Relaxed structures: Fm-3m Pt(100) on R-3m HgIn(01-12)

7 cells of Pt(100) on 3 of HgIn(01-12), with [013] along [20-2-1]; the film is strained by +2.7% and −4.8% in the plane and +2.0% along its normal. The learned potential PET-MAD placed the film on the substrate, for up to three pairs of terminations. DFT then relaxed up to 6 Å on each side of the interface, with the rest of the substrate held and the rest of the film rigid, and the same atoms of each slab alone.

The interface (Hg15In15Pt42), relaxed in r2SCAN+rVV10:
72
Lattice="3.67 4.8161 0 -7.3399 4.8161 0 0 0 38.4" pbc="T T F"
Hg -3.656 4.582 7.424
Hg 0.014 4.582 7.424
Hg -3.656 9.398 7.424
In -1.821 2.176 7.744
In -5.491 6.992 7.744
In -1.821 6.992 7.744
Hg -5.516 5.488 10.387
Hg -1.846 5.488 10.387
Hg 1.824 5.488 10.387
In -3.676 3.109 10.473
In -0.006 3.109 10.473
In -3.676 7.925 10.473
Hg 0 2.019 13.231
In -5.505 4.428 13.231
In -1.835 4.428 13.231
In 1.835 4.428 13.231
Hg -3.67 6.836 13.231
Hg 0 6.836 13.231
In 0.218 1.06 15.882
In -3.655 5.68 15.941
In 0.507 6.196 15.987
Hg 2.042 3.494 16.124
Hg -1.871 8.1 16.132
Hg -1.291 3.82 16.171
Hg 0.32 1.049 18.628
Hg -2.761 1.978 18.706
Hg -3.871 4.966 18.67
In 2.208 3.427 19.034
In -0.69 4.227 19.037
In -2.215 7.481 19.011
Pt 0.61 2.413 21.002
Pt 1.179 5.17 20.968
Pt -1.453 5.864 21.035
Pt -4.083 6.542 20.969
Pt -3.517 9.289 20.988
Pt -2.002 3.1 21.092
Pt -4.573 3.803 21.061
Pt -0.937 1.366 23.039
Pt 2.211 3.451 23.027
Pt -5.649 5.533 23.034
Pt -0.401 4.137 23.061
Pt -3.028 4.849 23.072
Pt 0.109 6.88 23.076
Pt -2.512 7.593 23.053
Pt 0.64 2.417 25.037
Pt -1.982 3.106 25.047
Pt -4.609 3.809 25.046
Pt 1.162 5.169 25.047
Pt -4.081 6.56 25.044
Pt -3.56 9.31 25.035
Pt -1.461 5.867 25.058
Pt -0.936 1.394 27.028
Pt 2.21 3.458 27.028
Pt -0.412 4.146 27.028
Pt -3.033 4.834 27.028
Pt -5.654 5.522 27.028
Pt 0.113 6.898 27.028
Pt -2.509 7.586 27.028
Pt 0.639 2.426 29.026
Pt -1.983 3.114 29.026
Pt -4.604 3.802 29.026
Pt 1.163 5.178 29.026
Pt -1.458 5.866 29.026
Pt -4.08 6.554 29.026
Pt -3.555 9.306 29.026
Pt -0.932 1.397 30.978
Pt 2.214 3.461 30.978
Pt -0.408 4.149 30.978
Pt -3.029 4.837 30.978
Pt -5.651 5.525 30.978
Pt 0.116 6.901 30.978
Pt -2.505 7.589 30.978

The strained slab of Fm-3m Pt(100) alone (Pt42), relaxed in r2SCAN+rVV10:
42
Lattice="3.67 4.8161 0 -7.3399 4.8161 0 0 0 23.04" pbc="T T F"
Pt 0.64 2.424 6.59
Pt -1.981 3.111 6.59
Pt -4.602 3.8 6.59
Pt 1.164 5.175 6.59
Pt -1.457 5.864 6.59
Pt -4.079 6.551 6.59
Pt -3.554 9.303 6.59
Pt -0.932 1.391 8.537
Pt 2.213 3.455 8.538
Pt -0.408 4.143 8.538
Pt -3.029 4.831 8.538
Pt -5.651 5.519 8.538
Pt 0.116 6.895 8.537
Pt -2.505 7.583 8.537
Pt 0.641 2.422 10.523
Pt -1.981 3.11 10.523
Pt -4.602 3.798 10.523
Pt 1.165 5.174 10.523
Pt -1.456 5.862 10.523
Pt -4.078 6.55 10.523
Pt -3.553 9.302 10.523
Pt -0.932 1.389 12.516
Pt 2.214 3.453 12.516
Pt -0.408 4.141 12.516
Pt -3.029 4.829 12.516
Pt -5.65 5.516 12.516
Pt 0.117 6.893 12.516
Pt -2.505 7.581 12.516
Pt 0.643 2.421 14.515
Pt -1.979 3.109 14.515
Pt -4.6 3.797 14.515
Pt 1.167 5.173 14.515
Pt -1.454 5.861 14.515
Pt -4.076 6.549 14.515
Pt -3.551 9.301 14.515
Pt -0.928 1.392 16.466
Pt 2.218 3.455 16.466
Pt -0.404 4.144 16.466
Pt -3.025 4.832 16.466
Pt -5.647 5.52 16.466
Pt 0.121 6.896 16.466
Pt -2.501 7.584 16.466
